Relaxed structures from a DFT study of As on Si's site at the 30° Shockley partial in Si (Fd-3m)

They can include metastable forms and reference structures, such as a clean host or a free molecule. Learned potentials proposed many of the starting structures, and made any amorphous part.

The defect in the dipole's cell (AsSi575), relaxed in r2SCAN:
576
Lattice="20.5541 -18.8822 0.9265 19.5229 18.8822 -0.7957 0 0 15.3992" pbc="T T T"
Si 11.992 9.028 -0.318
Si 27.566 9.822 -0.267
Si 16.498 5.888 -0.153
Si 25.377 6.675 -0.185
Si 25.36 9.022 -0.188
Si 14.232 9.809 -0.203
Si 14.258 12.177 -0.182
Si 16.55 3.532 -0.086
Si 23.226 3.532 -0.076
Si 23.169 5.883 -0.129
Si 18.724 6.667 -0.126
Si 18.706 9.023 -0.14
Si 20.929 9.806 -0.137
Si 20.939 12.163 -0.107
Si 23.158 12.949 -0.133
Si 16.501 12.951 -0.117
Si 23.193 15.305 -0.066
Si 21.018 2.74 -0.048
Si 16.56 15.31 -0.043
Si 18.802 16.105 -0.018
Si 12.381 -0.41 0.142
Si 18.916 -0.397 0.082
Si 14.553 0.39 0.07
Si 21.121 0.387 0.061
Si 12.425 -2.777 0.268
Si 25.76 -2.748 0.255
Si 28.088 -6.661 0.404
Si 10.289 -6.033 0.434
Si 10.286 -3.724 0.437
Si 30.327 -3.447 0.445
Si 30.324 -5.838 0.506
Si 8.05 -6.727 0.556
Si 5.877 -2.774 0.671
Si 32.598 -2.719 0.829
Si 5.952 -0.393 0.849
Si 3.787 0.409 0.941
Si 39.552 -0.409 1.067
Si 37.362 0.396 1.118
Si 4.064 2.764 1.163
Si 6.333 3.53 1.244
Si 32.829 -0.376 1.28
Si 6.377 5.894 1.32
Si 33.133 3.615 1.435
Si 33.139 5.954 1.47
Si 8.627 6.647 1.519
Si 30.935 2.836 1.602
Si 28.69 6.717 1.591
Si 28.691 9.06 1.633
Si 10.876 9.839 1.58
Si 9.187 -0.623 1.718
Si 10.95 2.695 1.68
Si 13.135 5.879 1.68
Si 26.494 5.905 1.733
Si 15.356 9.03 1.735
Si 24.25 9.801 1.747
Si 13.174 3.517 1.762
Si 26.54 3.554 1.767
Si 19.84 5.88 1.808
Si 15.366 6.668 1.757
Si 22.056 6.665 1.796
Si 22.035 9.017 1.785
Si 17.589 9.808 1.782
Si 24.253 12.149 1.774
Si 17.607 12.168 1.811
Si 19.836 12.952 1.828
Si 28.826 -0.389 1.933
Si 24.478 0.389 1.936
Si 17.679 2.744 1.861
Si 24.344 2.74 1.852
Si 19.896 3.527 1.865
Si 19.887 15.309 1.9
Si 22.113 16.106 1.883
Si 15.599 -0.399 2.043
Si 22.272 -0.402 1.977
Si 11.247 0.369 2.039
Si 17.804 0.392 2.005
Si 17.966 -16.117 2.093
Si 20.191 -15.319 2.078
Si 20.181 -3.535 2.116
Si 15.728 -2.752 2.131
Si 22.399 -2.753 2.121
Si 20.241 -12.962 2.151
Si 15.829 -12.154 2.203
Si 22.471 -12.178 2.168
Si 15.825 -9.805 2.228
Si 22.488 -9.818 2.198
Si 18.041 -9.024 2.193
Si 24.721 -9.041 2.246
Si 18.018 -6.671 2.181
Si 24.71 -6.679 2.225
Si 13.573 -5.903 2.243
Si 20.236 -5.889 2.172
Si 13.529 -3.55 2.194
Si 26.902 -3.529 2.221
Si 11.389 -9.06 2.344
Si 26.942 -5.892 2.303
Si 9.17 -2.883 2.328
Si 29.127 -2.713 2.305
Si 30.888 0.593 2.267
Si 29.201 -9.852 2.403
Si 11.377 -6.722 2.371
Si 31.45 -6.661 2.464
Si 6.942 -5.956 2.499
Si 6.962 -3.617 2.546
Si 33.699 -5.907 2.661
Si 33.745 -3.541 2.736
Si 7.256 0.365 2.698
Si 36.014 -2.777 2.816
Si 2.717 -0.407 2.859
Si 0.526 0.398 2.912
Si 36.294 -0.422 3.037
Si 34.129 0.38 3.13
Si 7.478 2.706 3.152
Si 34.21 2.76 3.307
Si 32.048 6.721 3.421
Si 9.748 3.433 3.537
As 29.784 3.72 3.534
Si 9.753 5.825 3.477
Si 29.792 6.086 3.541
Si 11.992 9.029 3.533
Si 11.988 6.648 3.578
Si 14.23 9.813 3.649
Si 27.578 9.813 3.583
Si 14.317 2.736 3.728
Si 27.584 2.748 3.711
Si 16.493 5.884 3.698
Si 23.175 5.883 3.719
Si 18.719 6.665 3.725
Si 25.384 6.679 3.668
Si 18.705 9.022 3.709
Si 25.365 9.028 3.662
Si 20.928 9.807 3.713
Si 14.252 12.182 3.674
Si 20.944 12.164 3.741
Si 16.495 12.953 3.739
Si 23.166 12.951 3.715
Si 27.706 0.384 3.839
Si 21.023 2.741 3.799
Si 16.543 3.526 3.766
Si 23.231 3.53 3.772
Si 16.548 15.312 3.817
Si 23.215 15.309 3.779
Si 18.788 16.105 3.839
Si 18.956 -0.396 3.92
Si 25.521 -0.396 3.911
Si 21.161 0.389 3.899
Si 21.275 -16.116 3.996
Si 16.892 -15.312 4.043
Si 23.518 -15.322 4.022
Si 19.059 -2.749 4.03
Si 12.228 -0.427 4.048
Si 14.441 0.387 3.951
Si 16.921 -12.956 4.11
Si 23.576 -12.962 4.096
Si 19.141 -12.169 4.085
Si 19.148 -9.813 4.115
Si 21.373 -9.031 4.12
Si 21.354 -6.674 4.106
Si 16.905 -5.891 4.107
Si 23.581 -5.896 4.135
Si 16.851 -3.538 4.055
Si 23.528 -3.539 4.069
Si 12.418 -2.773 4.125
Si 25.751 -2.745 4.11
Si 25.819 -12.188 4.163
Si 12.507 -9.826 4.243
Si 25.845 -9.821 4.185
Si 14.717 -9.028 4.164
Si 14.694 -6.678 4.157
Si 28.085 -9.041 4.301
Si 28.092 -6.662 4.254
Si 10.245 -5.912 4.292
Si 10.226 -3.551 4.301
Si 30.345 -3.457 4.29
Si 8.046 -6.722 4.407
Si 30.332 -5.846 4.352
Si 5.918 -2.792 4.513
Si 6.132 -0.43 4.637
Si 32.629 -2.737 4.659
Si 3.924 0.391 4.745
Si 30.931 0.588 4.719
Si 32.994 -0.405 5.029
Si 39.493 -0.409 4.957
Si 37.3 0.395 5.022
Si 4.083 2.755 5.003
Si 6.346 3.519 5.078
Si 33.143 3.621 5.244
Si 6.386 5.888 5.162
Si 33.145 5.958 5.331
Si 30.958 2.831 5.401
Si 8.632 6.646 5.364
Si 10.875 9.84 5.431
Si 10.922 2.681 5.545
Si 13.126 5.869 5.533
Si 28.688 6.72 5.518
Si 28.69 9.062 5.499
Si 13.159 3.502 5.616
Si 26.489 5.905 5.59
Si 15.36 6.661 5.607
Si 22.058 6.664 5.644
Si 15.354 9.024 5.583
Si 22.035 9.016 5.633
Si 17.588 9.804 5.631
Si 24.25 9.798 5.598
Si 24.249 12.147 5.628
Si 28.982 -0.369 5.7
Si 17.683 2.745 5.707
Si 24.335 2.741 5.705
Si 19.899 3.528 5.713
Si 26.532 3.556 5.655
Si 19.842 5.881 5.655
Si 17.611 12.163 5.658
Si 19.84 12.951 5.674
Si 19.895 15.308 5.743
Si 22.123 16.107 5.723
Si 15.633 -0.4 5.848
Si 17.829 0.393 5.825
Si 24.444 0.39 5.835
Si 20.184 -15.318 5.936
Si 22.247 -0.403 5.855
Si 17.956 -16.118 5.955
Si 20.237 -12.96 6.004
Si 15.833 -12.151 6.05
Si 22.467 -12.173 6.021
Si 22.488 -9.814 6.049
Si 18.042 -9.023 6.045
Si 18.016 -6.671 6.035
Si 20.234 -5.89 6.025
Si 13.536 -3.554 6.042
Si 20.177 -3.536 5.968
Si 15.734 -2.753 5.972
Si 22.394 -2.755 5.975
Si 11.092 0.35 5.989
Si 15.825 -9.803 6.081
Si 24.723 -9.034 6.098
Si 24.717 -6.671 6.075
Si 13.578 -5.907 6.086
Si 26.918 -3.515 6.068
Si 29.156 -2.7 6.14
Si 11.389 -9.064 6.175
Si 11.38 -6.726 6.172
Si 26.952 -5.882 6.15
Si 29.202 -9.854 6.252
Si 31.445 -6.66 6.319
Si 9.144 -2.871 6.306
Si 6.935 -5.959 6.354
Si 6.944 -3.621 6.425
Si 33.691 -5.901 6.519
Si 33.731 -3.532 6.604
Si 35.994 -2.768 6.677
Si 2.778 -0.405 6.656
Si 0.585 0.398 6.722
Si 7.091 0.394 6.652
Si 36.155 -0.404 6.933
Si 9.143 -0.619 6.962
Si 33.947 0.418 7.046
Si 7.448 2.724 7.022
Si 34.153 2.78 7.166
Si 9.746 5.83 7.331
Si 32.033 6.723 7.275
Si 9.733 3.442 7.393
Si 29.838 3.552 7.382
Si 29.836 5.911 7.39
Si 11.984 6.649 7.429
Si 11.992 9.028 7.382
Si 27.566 9.822 7.433
Si 16.498 5.888 7.547
Si 25.377 6.673 7.525
Si 25.36 9.021 7.513
Si 14.232 9.809 7.496
Si 14.258 12.177 7.518
Si 27.845 0.413 7.636
Si 14.331 2.737 7.574
Si 27.654 2.758 7.56
Si 16.55 3.533 7.614
Si 23.224 3.531 7.626
Si 23.168 5.882 7.571
Si 18.724 6.667 7.574
Si 18.705 9.023 7.56
Si 20.929 9.806 7.564
Si 20.939 12.163 7.593
Si 23.158 12.949 7.567
Si 16.501 12.951 7.583
Si 23.193 15.305 7.634
Si 25.632 -0.4 7.731
Si 21.017 2.739 7.65
Si 16.56 15.31 7.658
Si 18.801 16.105 7.682
Si 21.289 -16.116 7.84
Si 12.381 -0.41 7.842
Si 18.916 -0.398 7.781
Si 14.553 0.39 7.769
Si 21.121 0.386 7.761
Si 16.858 -15.316 7.894
Si 23.53 -15.324 7.862
Si 23.582 -12.964 7.94
Si 19.134 -12.173 7.937
Si 16.843 -3.536 7.907
Si 23.533 -3.537 7.916
Si 19.052 -2.75 7.882
Si 16.911 -12.959 7.964
Si 25.825 -12.194 8.007
Si 19.147 -9.815 7.965
Si 25.846 -9.825 8.032
Si 14.711 -9.03 8.016
Si 21.372 -9.032 7.971
Si 14.685 -6.68 8.01
Si 21.357 -6.675 7.955
Si 16.896 -5.889 7.959
Si 23.584 -5.894 7.984
Si 12.425 -2.777 7.967
Si 25.76 -2.749 7.956
Si 12.496 -9.813 8.095
Si 28.085 -9.042 8.15
Si 28.089 -6.662 8.105
Si 10.289 -6.033 8.135
Si 10.286 -3.724 8.136
Si 30.33 -3.449 8.148
Si 30.324 -5.84 8.206
Si 8.05 -6.727 8.253
Si 5.877 -2.774 8.371
Si 32.6 -2.72 8.529
Si 5.952 -0.392 8.549
Si 3.787 0.409 8.641
Si 39.551 -0.409 8.766
Si 37.36 0.396 8.819
Si 4.064 2.764 8.863
Si 6.333 3.53 8.944
Si 32.82 -0.38 8.983
Si 6.377 5.894 9.02
Si 33.114 3.611 9.133
Si 33.137 5.949 9.18
Si 8.627 6.647 9.219
Si 30.909 2.869 9.348
Si 28.697 6.719 9.31
Si 28.689 9.057 9.329
Si 10.876 9.838 9.28
Si 9.187 -0.623 9.417
Si 10.95 2.695 9.38
Si 13.135 5.879 9.38
Si 26.503 5.896 9.434
Si 15.356 9.03 9.435
Si 24.251 9.8 9.448
Si 24.346 2.742 9.549
Si 13.175 3.517 9.462
Si 26.542 3.544 9.488
Si 19.841 5.88 9.508
Si 15.366 6.668 9.457
Si 22.057 6.664 9.497
Si 22.036 9.017 9.485
Si 17.589 9.808 9.481
Si 24.254 12.149 9.473
Si 17.607 12.168 9.511
Si 19.836 12.952 9.527
Si 28.829 -0.384 9.643
Si 24.476 0.389 9.638
Si 17.679 2.744 9.561
Si 19.896 3.526 9.565
Si 19.887 15.31 9.6
Si 22.112 16.107 9.583
Si 15.599 -0.399 9.742
Si 22.271 -0.402 9.676
Si 11.247 0.369 9.739
Si 17.804 0.392 9.704
Si 17.959 -16.117 9.792
Si 20.186 -15.319 9.776
Si 20.18 -3.535 9.815
Si 15.729 -2.752 9.83
Si 22.398 -2.754 9.821
Si 20.24 -12.962 9.851
Si 15.825 -12.154 9.904
Si 22.471 -12.178 9.868
Si 15.825 -9.806 9.93
Si 22.488 -9.819 9.898
Si 18.041 -9.024 9.893
Si 24.721 -9.041 9.946
Si 18.018 -6.671 9.881
Si 24.71 -6.68 9.925
Si 13.573 -5.903 9.944
Si 20.236 -5.889 9.872
Si 13.53 -3.55 9.894
Si 26.902 -3.53 9.921
Si 11.388 -9.061 10.048
Si 26.942 -5.893 10.003
Si 9.171 -2.883 10.028
Si 29.126 -2.709 10.003
Si 30.889 0.609 9.96
Si 29.201 -9.853 10.103
Si 11.377 -6.723 10.071
Si 31.45 -6.662 10.164
Si 6.943 -5.958 10.198
Si 6.962 -3.619 10.245
Si 33.699 -5.908 10.361
Si 33.746 -3.543 10.436
Si 7.256 0.365 10.398
Si 36.013 -2.776 10.516
Si 2.716 -0.407 10.559
Si 0.525 0.398 10.611
Si 36.29 -0.421 10.737
Si 34.126 0.381 10.83
Si 7.478 2.706 10.852
Si 34.2 2.762 11.007
Si 32.028 6.72 11.122
Si 9.749 3.433 11.237
Si 29.786 3.715 11.239
Si 9.753 5.824 11.177
Si 29.79 6.024 11.241
Si 11.992 9.029 11.233
Si 11.988 6.648 11.278
Si 14.23 9.813 11.349
Si 27.58 9.811 11.282
Si 14.318 2.736 11.428
Si 27.65 2.765 11.411
Si 16.493 5.884 11.398
Si 23.18 5.882 11.419
Si 18.72 6.665 11.425
Si 25.389 6.676 11.367
Si 18.705 9.022 11.408
Si 25.367 9.025 11.361
Si 20.929 9.807 11.412
Si 14.252 12.183 11.374
Si 20.945 12.164 11.44
Si 16.495 12.953 11.439
Si 23.167 12.951 11.414
Si 27.693 0.399 11.537
Si 21.025 2.741 11.498
Si 16.544 3.526 11.466
Si 23.232 3.528 11.472
Si 16.548 15.312 11.516
Si 23.215 15.308 11.478
Si 18.788 16.105 11.539
Si 18.956 -0.395 11.62
Si 25.522 -0.402 11.61
Si 21.161 0.389 11.599
Si 21.273 -16.116 11.695
Si 16.882 -15.313 11.743
Si 23.516 -15.322 11.721
Si 19.06 -2.749 11.73
Si 12.229 -0.427 11.748
Si 14.442 0.387 11.65
Si 16.919 -12.957 11.81
Si 23.576 -12.963 11.796
Si 19.139 -12.171 11.785
Si 19.147 -9.814 11.815
Si 21.371 -9.033 11.82
Si 21.352 -6.677 11.806
Si 16.906 -5.89 11.807
Si 23.578 -5.899 11.834
Si 16.851 -3.538 11.754
Si 23.526 -3.543 11.768
Si 12.418 -2.773 11.824
Si 25.746 -2.749 11.808
Si 25.819 -12.188 11.862
Si 12.511 -9.831 11.943
Si 25.844 -9.821 11.885
Si 14.716 -9.026 11.864
Si 14.695 -6.677 11.856
Si 28.085 -9.041 12.001
Si 28.092 -6.662 11.953
Si 10.245 -5.912 11.992
Si 10.227 -3.551 12
Si 30.344 -3.456 11.989
Si 8.047 -6.725 12.106
Si 30.331 -5.844 12.051
Si 5.919 -2.794 12.213
Si 6.132 -0.431 12.336
Si 32.628 -2.738 12.357
Si 3.924 0.391 12.444
Si 30.934 0.605 12.417
Si 32.985 -0.408 12.725
Si 39.492 -0.409 12.656
Si 37.299 0.395 12.721
Si 4.082 2.755 12.702
Si 6.346 3.519 12.777
Si 6.386 5.888 12.861
Si 33.134 3.616 12.951
Si 33.144 5.953 13.02
Si 30.937 2.859 13.067
Si 8.632 6.646 13.064
Si 10.875 9.841 13.131
Si 10.922 2.681 13.245
Si 13.126 5.869 13.233
Si 28.693 6.724 13.2
Si 28.689 9.06 13.202
Si 13.159 3.501 13.316
Si 26.535 3.549 13.331
Si 26.497 5.9 13.289
Si 15.36 6.66 13.307
Si 22.06 6.664 13.342
Si 15.355 9.023 13.283
Si 22.036 9.016 13.333
Si 17.588 9.804 13.33
Si 24.251 9.798 13.296
Si 24.249 12.146 13.327
Si 28.983 -0.364 13.386
Si 17.684 2.745 13.407
Si 24.341 2.743 13.406
Si 19.901 3.527 13.413
Si 19.843 5.881 13.355
Si 17.611 12.163 13.357
Si 19.84 12.951 13.374
Si 19.895 15.308 13.442
Si 22.123 16.107 13.423
Si 15.633 -0.399 13.548
Si 17.829 0.393 13.525
Si 24.443 0.39 13.531
Si 20.181 -15.318 13.635
Si 22.247 -0.403 13.555
Si 17.953 -16.118 13.653
Si 20.236 -12.961 13.703
Si 15.829 -12.151 13.748
Si 22.467 -12.174 13.721
Si 22.488 -9.814 13.748
Si 18.042 -9.023 13.744
Si 18.016 -6.671 13.735
Si 20.234 -5.89 13.724
Si 13.536 -3.553 13.742
Si 20.177 -3.536 13.667
Si 15.734 -2.753 13.672
Si 22.394 -2.755 13.674
Si 11.092 0.35 13.689
Si 15.826 -9.803 13.779
Si 24.722 -9.035 13.797
Si 24.716 -6.672 13.774
Si 13.578 -5.906 13.785
Si 26.951 -5.881 13.849
Si 26.918 -3.514 13.765
Si 29.154 -2.694 13.836
Si 11.388 -9.064 13.871
Si 11.381 -6.728 13.871
Si 29.202 -9.854 13.951
Si 31.445 -6.659 14.018
Si 9.144 -2.872 14.006
Si 6.937 -5.961 14.054
Si 6.944 -3.623 14.125
Si 33.691 -5.9 14.219
Si 33.731 -3.531 14.302
Si 35.994 -2.767 14.376
Si 2.778 -0.406 14.356
Si 0.585 0.398 14.421
Si 7.091 0.394 14.351
Si 36.155 -0.403 14.633
Si 9.143 -0.619 14.661
Si 33.947 0.419 14.737
Si 7.448 2.724 14.722
Si 34.16 2.78 14.858
Si 9.745 5.83 15.031
Si 32.034 6.723 14.964
Si 9.733 3.442 15.093
Si 29.836 3.553 15.065
Si 29.836 5.912 15.077
Si 11.984 6.649 15.129
Si 27.653 2.758 15.246
Si 27.845 0.414 15.326
Si 14.331 2.736 15.274
Si 25.632 -0.4 15.428
Si 21.289 -16.116 15.538
Si 16.864 -15.315 15.598
Si 23.53 -15.324 15.561
Si 23.582 -12.964 15.639
Si 19.134 -12.172 15.637
Si 16.843 -3.535 15.606
Si 23.533 -3.536 15.615
Si 19.052 -2.75 15.581
Si 16.912 -12.958 15.66
Si 25.825 -12.194 15.706
Si 19.148 -9.815 15.664
Si 25.846 -9.825 15.732
Si 14.711 -9.029 15.714
Si 21.372 -9.031 15.67
Si 14.685 -6.68 15.709
Si 21.357 -6.674 15.655
Si 16.896 -5.889 15.658
Si 23.584 -5.894 15.683
Si 12.496 -9.813 15.791
Si 28.085 -9.042 15.849
